Relaxed structures: Pm-3m LaPb3(111) on R-3m PtTe(0001)

1 cell of LaPb3(111) on 3 of PtTe(0001), with [1-10] along [10-10]; the film is strained by −1.4% and −1.4% in the plane and +1.4% along its normal. The learned potential PET-MAD placed the film on the substrate, for up to three pairs of terminations. DFT then relaxed up to 6 Å on each side of the interface, with the rest of the substrate held and the rest of the film rigid, and the same atoms of each slab alone.

The interface (5 La, 15 Pb, 12 Pt and 12 Te atoms), relaxed in r2SCAN+rVV10:
44
Lattice="0 6.8589 0 -5.94 -3.4294 0 0 0 38.4" pbc="T T F"
Te -3.966 -0.003 6.604
Te -0.006 -0.003 6.604
Te -1.986 3.427 6.604
Pt -1.985 -1.146 7.839
Pt -3.965 2.284 7.839
Pt -0.005 2.284 7.839
Pt -3.964 -2.288 9.326
Pt -1.984 1.142 9.326
Pt -0.004 4.571 9.326
Te -3.964 0 10.579
Te -0.004 0 10.579
Te -1.984 3.43 10.579
Te -5.916 -1.135 13.333
Te -3.92 2.267 13.336
Te -1.975 5.696 13.338
Pt -1.94 1.127 14.58
Pt -5.922 1.157 14.579
Pt -3.958 4.551 14.58
Pt -3.941 -0.006 16.033
Pt -1.961 3.424 16.049
Pt -5.924 3.422 16.113
Te -5.913 -1.12 17.302
Te -3.913 2.257 17.299
Te -1.99 5.696 17.309
La -0.003 6.833 19.779
Pb -2.88 1.75 20.301
Pb -0.054 3.471 20.318
Pb -2.993 5.067 20.347
Pb -0.91 1.76 23.077
Pb -3.952 3.484 23.107
Pb -0.93 5.245 23.104
La -3.9 0.073 23.288
Pb -4.884 -1.636 26.042
Pb -1.914 0.079 26.042
Pb -4.884 1.794 26.042
La -1.914 3.509 26.042
La -5.88 -3.346 28.787
Pb -2.872 1.857 28.937
Pb -0.004 3.517 28.936
Pb -2.877 5.175 28.935
La -3.903 0.094 31.552
Pb -0.934 1.816 31.84
Pb -0.93 5.232 31.848
Pb -3.878 3.526 31.854

The strained slab of Pm-3m LaPb3(111) alone (5 La and 15 Pb atoms), relaxed in r2SCAN+rVV10:
20
Lattice="0 6.8589 0 -5.94 -3.4294 0 0 0 25.6" pbc="T T F"
Pb -2.971 -1.647 6.997
Pb -5.835 0.005 6.995
Pb -2.962 1.675 6.957
La -5.908 3.431 7.26
Pb -0.965 1.814 9.873
Pb -3.841 3.474 9.872
Pb -0.955 5.156 9.911
La -3.903 0.045 10.067
Pb -4.899 -1.677 12.798
Pb -1.929 0.037 12.798
Pb -4.899 1.752 12.798
La -1.929 3.467 12.798
La -5.894 -3.387 15.543
Pb -2.887 1.815 15.693
Pb -0.019 3.475 15.692
Pb -2.891 5.133 15.691
La -3.918 0.052 18.308
Pb -0.949 1.775 18.597
Pb -3.893 3.484 18.61
Pb -0.945 5.191 18.604
